Relaxed structures: P63/mmc Nb4AlC3(0001) on Fm-3m Al(111)

7 cells of Nb4AlC3(0001) on 9 of Al(111), with [41-50] along [10-1]; the film is strained by +1.7% and +1.7% in the plane and −1.2% along its normal. The learned potential PET-MAD placed the film on the substrate, for up to three pairs of terminations. DFT then relaxed up to 6 Å on each side of the interface, with the rest of the substrate held and the rest of the film rigid, and the same atoms of each slab alone.

The interface (61 Al, 21 C and 28 Nb atoms), relaxed in r2SCAN+rVV10:
110
Lattice="8.4381 0 0 -4.219 7.3076 0 0 0 38.4" pbc="T T F"
Al 1.405 0.803 7.436
Al 4.217 0.803 7.436
Al 7.03 0.803 7.436
Al -0.002 3.239 7.436
Al 2.811 3.239 7.436
Al 5.624 3.239 7.436
Al -1.408 5.675 7.436
Al 1.405 5.675 7.436
Al 4.217 5.675 7.436
Al 0.002 1.62 9.755
Al 2.814 1.62 9.755
Al 5.627 1.62 9.755
Al -1.405 4.056 9.755
Al 1.408 4.056 9.755
Al 4.221 4.056 9.755
Al -2.811 6.492 9.755
Al 0.002 6.492 9.755
Al 2.814 6.492 9.755
Al 0 0 12.051
Al 2.813 0 12.051
Al 5.625 0 12.051
Al -1.406 2.436 12.051
Al 1.406 2.436 12.051
Al 4.219 2.436 12.051
Al -2.813 4.872 12.051
Al 0 4.872 12.051
Al 2.813 4.872 12.051
Al 1.406 0.812 14.348
Al 4.219 0.812 14.348
Al 7.032 0.812 14.348
Al 0 3.248 14.348
Al 2.813 3.248 14.348
Al 5.625 3.248 14.348
Al -1.406 5.684 14.348
Al 1.406 5.684 14.348
Al 4.219 5.684 14.348
Al 2.858 1.587 16.644
Al 1.41 4.035 16.588
Al 4.27 4.005 16.589
Al -2.774 6.474 16.629
Al 0.027 6.474 16.633
Al 2.859 6.497 16.581
Al 0.046 1.607 16.69
Al 5.658 1.58 16.686
Al -1.396 4.042 16.696
Al 2.857 4.829 18.613
Al 5.879 0.003 18.967
Al 4.066 2.346 18.964
Al 7.05 2.402 19.028
Al 1.28 2.566 18.952
Al 5.587 4.627 18.961
Al 0.111 5.032 18.963
Al -4.071 7.143 18.968
Al -1.385 7.279 19.033
Nb 7.588 0.697 21.346
Nb 2.243 1.696 21.331
Nb 5.265 2.802 21.347
Nb -0.191 3.766 21.342
Nb 2.803 4.869 21.308
Nb -2.607 5.948 21.328
Nb 0.357 6.94 21.327
C 0.985 0.349 22.495
C 4.034 1.391 22.498
C 7.032 2.421 22.538
C 1.62 3.466 22.48
C 4.607 4.527 22.475
C -0.806 5.539 22.491
C 2.196 6.592 22.489
Nb 5.819 1.027 23.767
Nb 0.408 2.073 23.766
Nb 3.413 3.12 23.76
Nb -2.012 4.169 23.765
Nb 1.001 5.205 23.764
Nb 4.018 6.248 23.763
Nb -1.41 7.292 23.779
C 7.636 0.679 25.102
C 2.217 1.724 25.1
C 5.224 2.769 25.101
C -0.201 3.812 25.101
C 2.813 4.856 25.096
C -2.613 5.904 25.1
C 0.4 6.94 25.1
Nb 1.003 0.331 26.416
Nb 4.017 1.375 26.416
Nb 7.03 2.419 26.416
Nb 1.606 3.463 26.416
Nb 4.619 4.507 26.416
Nb -0.805 5.551 26.416
Nb 2.208 6.595 26.416
C 5.825 1.026 27.706
C 0.401 2.07 27.706
C 3.414 3.114 27.706
C -2.01 4.158 27.706
C 1.003 5.202 27.706
C 4.017 6.246 27.706
C -1.408 7.29 27.706
Nb 7.632 0.678 28.858
Nb 2.208 1.722 28.858
Nb 5.221 2.766 28.858
Nb -0.203 3.81 28.858
Nb 2.811 4.854 28.858
Nb -2.614 5.898 28.858
Nb 0.4 6.942 28.858
Al 1.009 0.341 31.042
Al 4.023 1.384 31.042
Al -1.402 2.428 31.042
Al 1.612 3.472 31.042
Al 4.626 4.516 31.042
Al -0.799 5.56 31.042
Al 2.215 6.604 31.042

The strained slab of P63/mmc Nb4AlC3(0001) alone (7 Al, 21 C and 28 Nb atoms), relaxed in r2SCAN+rVV10:
56
Lattice="8.4381 0 0 -4.219 7.3076 0 0 0 23.04" pbc="T T F"
Nb 7.63 0.684 6.675
Nb 2.206 1.728 6.675
Nb 5.22 2.772 6.675
Nb -0.205 3.816 6.675
Nb 2.809 4.86 6.675
Nb -2.616 5.904 6.675
Nb 0.398 6.948 6.675
C 0.995 0.341 7.78
C 4.008 1.384 7.78
C 7.022 2.428 7.78
C 1.598 3.472 7.78
C 4.611 4.516 7.78
C -0.813 5.56 7.78
C 2.2 6.604 7.78
Nb 5.812 1.035 9.095
Nb 0.388 2.079 9.095
Nb 3.401 3.123 9.095
Nb -2.023 4.167 9.095
Nb 0.99 5.211 9.095
Nb 4.004 6.255 9.095
Nb -1.421 7.298 9.095
C 7.626 0.69 10.425
C 2.201 1.734 10.425
C 5.215 2.778 10.425
C -0.21 3.822 10.425
C 2.804 4.866 10.425
C -2.621 5.91 10.425
C 0.393 6.954 10.425
Nb 0.992 0.344 11.731
Nb 4.005 1.388 11.731
Nb 7.019 2.432 11.731
Nb 1.594 3.476 11.731
Nb 4.608 4.52 11.731
Nb -0.817 5.564 11.731
Nb 2.197 6.608 11.731
C 5.814 1.039 13.02
C 0.389 2.083 13.02
C 3.403 3.127 13.02
C -2.022 4.171 13.02
C 0.992 5.215 13.02
C 4.006 6.259 13.02
C -1.419 7.303 13.02
Nb 7.621 0.692 14.173
Nb 2.196 1.736 14.173
Nb 5.21 2.78 14.173
Nb -0.214 3.823 14.173
Nb 2.799 4.867 14.173
Nb -2.625 5.911 14.173
Nb 0.388 6.955 14.173
Al 0.998 0.354 16.357
Al 4.012 1.398 16.357
Al 7.025 2.442 16.357
Al 1.601 3.486 16.357
Al 4.614 4.529 16.357
Al -0.81 5.573 16.357
Al 2.203 6.617 16.357
